Relaxed crystal structures

Rb2NiO2 (I4/mmm), relaxed in r2SCAN+U:
{"group": "I4/mmm", "cell": {"a": 4.142, "c": 13.169}, "sites": [["Rb", "4e", 0, 0, 0.3458], ["Ni", "2a", 0, 0, 0], ["O", "4e", 0, 0, 0.1287]]}

Rb2NiO2 (I4/mmm), relaxed in r2SCANh:
{"group": "I4/mmm", "cell": {"a": 4.14, "c": 13.126}, "sites": [["Rb", "4e", 0, 0, 0.346], ["Ni", "2a", 0, 0, 0], ["O", "4e", 0, 0, 0.1281]]}

Li2Ni3AlO6 (C2), relaxed in r2SCAN+U:
{"group": "C2", "cell": {"a": 5.051, "b": 8.551, "c": 5.081, "beta": 110.49}, "sites": [["Li", "2a", 0, 0.1698, 0], ["Li", "2a", 0, 0.8577, 0], ["Ni", "2a", 0, 0.5073, 0], ["Ni", "2b", 0, 0.0073, 0.5], ["Ni", "2b", 0, 0.343, 0.5], ["Al", "2b", 0, 0.6734, 0.5], ["O", "4c", 0.2231, 0.8424, 0.7223], ["O", "4c", 0.2319, 0.5203, 0.7406], ["O", "4c", 0.2474, 0.6651, 0.2829]]}

Cs2NiO2 (I4/mmm), relaxed in r2SCAN+U:
{"group": "I4/mmm", "cell": {"a": 4.394, "c": 13.614}, "sites": [["Cs", "4e", 0, 0, 0.348], ["Ni", "2a", 0, 0, 0], ["O", "4e", 0, 0, 0.1244]]}

Cs2O2 (Immm), no spin, relaxed in r2SCAN+U:
{"group": "Immm", "cell": {"a": 4.315, "b": 7.547, "c": 6.46}, "sites": [["Cs", "4g", 0, 0.2541, 0], ["O", "4i", 0, 0, 0.3841]]}

Rb2O2 (Immm), no spin, relaxed in r2SCAN+U:
{"group": "Immm", "cell": {"a": 4.179, "b": 7.059, "c": 5.991}, "sites": [["Rb", "4g", 0, 0.2561, 0], ["O", "4i", 0, 0, 0.3743]]}

Li2Ni3SnO8 (C2/m), relaxed in r2SCAN+U:
{"group": "C2/m", "cell": {"a": 10.189, "b": 5.654, "c": 5.863, "beta": 122.71}, "sites": [["Li", "4i", 0.3727, 0, 0.6448], ["Ni", "2a", 0, 0, 0], ["Ni", "4e", 0.25, 0.25, 0], ["Sn", "2c", 0, 0, 0.5], ["O", "4i", 0.2208, 0, 0.191], ["O", "4i", 0.2405, 0, 0.778], ["O", "8j", 0.0047, 0.2302, 0.7728]]}
